Relaxed surfaces of BaCo2Ni3O10 (C2/m)

Miller indices refer to the conventional cell with roughly a = 4.8 Å, b = 13.9 Å, c = 6.4 Å, beta = 103.2°. A slab's termination, or an adsorbate's site, needn't be the most stable one. Unless it was free, the lattice is the bulk crystal's, which may come from another functional.

A (120) slab (9 Ba, 18 Co, 27 Ni and 90 O atoms), relaxed in r2SCAN+rVV10+U:
144
Lattice="6.4041 0 0 2.3017 16.7249 0 0 0 33.0575" pbc="T T F"
O 2.393 13.994 7.891
Co 8 15.609 8.033
O 4.87 0.49 8.055
O 0.652 2.043 8.223
Ni 6.363 3.67 8.433
O 5.758 5.307 8.365
O 1.547 6.805 8.738
O 6.64 10.072 8.695
Ni 7.216 8.436 8.838
Ni 7.863 13.178 9.156
O 6.914 14.796 9.192
O 2.286 11.568 9.254
Ba 2.652 0.893 9.432
Co 5.923 1.186 9.435
O 2.617 16.207 9.397
O 5.177 2.899 9.56
O 0.99 4.182 9.825
Co 6.697 5.929 9.822
O 5.961 7.652 9.844
Ni 7.392 10.711 10.246
O 6.582 12.345 10.243
O 1.743 8.99 10.289
Ba 3.521 6.847 10.424
O 4.793 0.384 10.749
O 2.244 13.767 10.702
Ni 7.848 15.435 10.716
O 0.493 1.755 11.015
Ni 6.156 3.445 11.067
O 5.43 5.159 11.055
Ba 4.172 11.998 11.191
O 6.061 9.96 11.415
O 1.147 6.479 11.472
Co 6.799 8.223 11.465
O 1.753 11.231 11.884
Co 7.389 12.976 11.874
O 6.631 14.683 11.851
O 4.923 2.693 12.205
O 2.327 16.019 12.224
Ni 5.683 0.988 12.258
O 0.633 4.035 12.608
Ni 6.263 5.749 12.605
O 5.493 7.445 12.56
O 7.594 8.79 13.046
Ni 6.876 10.493 13.02
O 6.112 12.206 13.017
O 4.438 0.277 13.412
Co 7.469 15.258 13.439
O 8.207 13.52 13.459
O 4.981 5.014 13.72
O 6.495 1.555 13.819
Co 5.743 3.27 13.79
O 5.576 9.747 14.114
O 7.069 6.336 14.178
Ni 6.298 8.045 14.175
Ba 2.564 4.51 14.65
O 7.682 11.072 14.596
Ni 6.922 12.805 14.587
O 6.197 14.5 14.587
Ni 5.222 0.815 14.977
O 4.446 2.541 14.952
O 8.262 15.86 15.036
O 5.023 7.308 15.305
O 6.545 3.844 15.413
Co 5.773 5.592 15.353
O 7.09 8.582 15.743
Co 6.373 10.318 15.735
O 5.634 12.063 15.709
O 3.948 0.058 16.109
O 7.739 13.371 16.158
Ni 6.994 15.092 16.155
Ni 5.253 3.113 16.529
O 4.478 4.809 16.492
Ba 3.202 11.475 16.529
O 6.029 1.417 16.566
O 6.559 6.167 16.948
Ni 5.814 7.859 16.902
O 5.07 9.579 16.899
O 7.175 10.887 17.348
Co 6.436 12.633 17.322
O 5.718 14.368 17.315
O 3.961 2.381 17.644
Co 4.733 0.634 17.704
O 7.785 15.643 17.752
O 4.546 7.091 18.021
O 6.06 3.684 18.106
Ni 5.285 5.41 18.081
Ba 1.538 1.715 18.408
O 6.611 8.45 18.471
Ni 5.887 10.145 18.471
O 5.126 11.879 18.462
O 7.233 13.203 18.943
Ni 6.51 14.905 18.883
O 5.739 16.614 18.88
O 4.012 4.67 19.239
O 5.525 1.211 19.337
Co 4.763 2.955 19.267
O 6.068 5.948 19.645
Co 5.339 7.692 19.619
O 4.601 9.431 19.598
O 6.696 10.744 20.04
Ni 5.932 12.457 20.037
O 5.214 14.16 20.011
O 3.469 2.19 20.449
Ni 4.243 0.477 20.452
O 7.315 15.505 20.497
Ni 4.823 5.238 20.8
O 4.077 6.931 20.833
O 5.584 3.532 20.853
O 6.177 8.267 21.207
Co 5.419 9.974 21.183
O 4.651 11.72 21.173
O 6.747 12.99 21.642
Co 6.01 14.727 21.592
O 5.258 16.471 21.586
Ba 2.232 10.952 21.866
O 5.076 1.066 22.003
Ni 4.351 2.781 21.991
O 3.609 4.471 22.043
O 5.713 5.841 22.308
Ni 4.96 7.515 22.341
O 4.16 9.183 22.356
Ba 2.883 16.103 22.633
O 6.226 10.605 22.814
Ni 5.417 12.239 22.811
O 4.661 13.96 22.769
Co 3.81 0.296 23.236
O 3.113 2.043 23.233
O 6.847 15.298 23.213
O 5.33 3.326 23.498
Co 4.584 5.039 23.622
Ba 1.45 5.333 23.625
O 3.787 6.743 23.66
O 4.118 11.383 23.803
O 5.894 8.155 23.865
Ni 4.946 9.772 23.902
Ni 5.592 14.515 24.219
O 4.857 16.146 24.319
O 6.168 12.878 24.362
Ni 4.143 2.555 24.624
O 4.748 0.919 24.693
O 3.451 4.182 24.834
O 5.636 5.735 25.003
Co 4.808 7.342 25.025
O 4.011 8.956 25.167

A (241) slab (7 Ba, 14 Co, 21 Ni and 70 O atoms), relaxed in r2SCAN+rVV10+U with the first 45 atoms held:
112
Lattice="9.351 0 0 -1.8238 12.6548 0 0 0 29.4816" pbc="T T F"
O 7.376 2.208 12.428
O 6.321 6.746 12.492
Ni 1.247 10.828 12.452
O 0.277 3.285 12.8
Co 4.574 7.347 12.817
O -0.467 11.41 12.8
Ba 1.54 5.62 12.984
Co 7.856 3.893 13.152
O 2.802 7.956 13.169
O 1.722 12.485 13.169
Ni 1.832 0.412 13.517
O 6.109 4.494 13.477
O 5.054 9.032 13.541
O 0.073 0.99 13.83
O 8.365 5.561 13.895
Ni 3.307 9.603 13.863
O 2.329 2.056 14.248
Ni 6.606 6.139 14.209
O 1.56 10.173 14.184
Co 0.582 2.658 14.574
O 4.892 6.72 14.556
O 3.812 11.25 14.556
Ba 6.899 0.931 14.741
O 8.162 3.266 14.925
O 7.082 7.796 14.925
Co 2.041 11.858 14.908
O 0.294 12.46 15.233
O 1.062 4.342 15.297
Ni 5.367 8.377 15.273
Ni -0.685 4.913 15.619
O 3.608 8.955 15.586
O 4.374 0.871 15.652
O 6.92 5.484 15.941
Ni 2.615 1.449 15.965
O 5.864 10.022 16.004
O 0.9 2.031 16.313
O -0.18 6.56 16.313
Co 4.118 10.623 16.33
Ba 1.083 8.896 16.497
O 3.09 3.106 16.681
Co 7.4 7.169 16.664
O 2.346 11.231 16.681
Ni 1.376 3.688 17.029
O 5.653 7.77 16.99
O 4.598 12.308 17.054
O 7.872 1.406 7.931
Ni 6.294 1.986 8.325
O 4.556 2.515 8.483
Ni 7.57 11.091 8.775
O 5.93 11.65 8.799
O 6.73 3.587 9.016
O 0.69 0.006 9.253
Co 4.958 4.09 9.386
Ba 2.227 2.317 9.543
Co 8.251 0.653 9.583
O 3.247 4.674 9.705
O 2.221 9.294 9.7
O 6.527 1.254 9.958
O 5.453 5.754 10.041
Ni 0.639 9.873 10.04
O -1.141 10.273 10.225
O 8.813 2.292 10.374
Ni 3.706 6.273 10.435
Ni 7.061 2.893 10.714
O 0.97 11.517 10.738
O 2.056 6.859 10.758
O 4.253 7.954 11.037
O 5.33 3.463 11.05
Co -0.793 12.031 11.05
Ba 5.46 10.288 11.17
O 7.541 4.531 11.415
Co 2.499 8.554 11.365
O 6.775 12.626 11.374
O 0.767 9.167 11.74
O 1.499 1.051 11.766
Ni 5.825 5.118 11.764
Ni 9.114 1.631 12.094
O 4.081 5.671 12.105
O 3.004 10.256 12.142
O -0.384 4.286 17.349
Ni 4.68 0.234 17.382
O 7.887 8.851 17.381
O 2.936 0.777 17.681
Ni 6.14 9.402 17.725
O 1.881 5.338 17.759
O 5.185 1.896 18.052
Co 0.139 5.981 18.121
O 4.417 9.979 18.063
Ba 6.117 4.501 18.317
O 7.741 6.578 18.447
Co 3.429 2.448 18.454
O 6.626 11.049 18.452
O 1.661 2.997 18.744
O 0.564 7.699 18.707
Ni 4.883 11.626 18.767
Ni -1.095 8.259 19.052
O 3.167 12.258 19.104
O 3.779 4.123 19.237
Ni 2.072 4.631 19.394
O 6.497 8.757 19.443
O 7.233 0.588 19.496
O 0.554 5.332 19.795
O -0.669 9.852 19.809
Co 5.505 1.373 19.893
Ba 0.318 12.249 19.928
O 3.806 1.674 20.113
Co 6.968 10.421 20.123
O 6.348 2.775 20.207
O 5.19 10.958 20.48
O 7.332 12.001 21.033
Ni 5.611 12.573 21.139
O 5.92 0.647 21.538
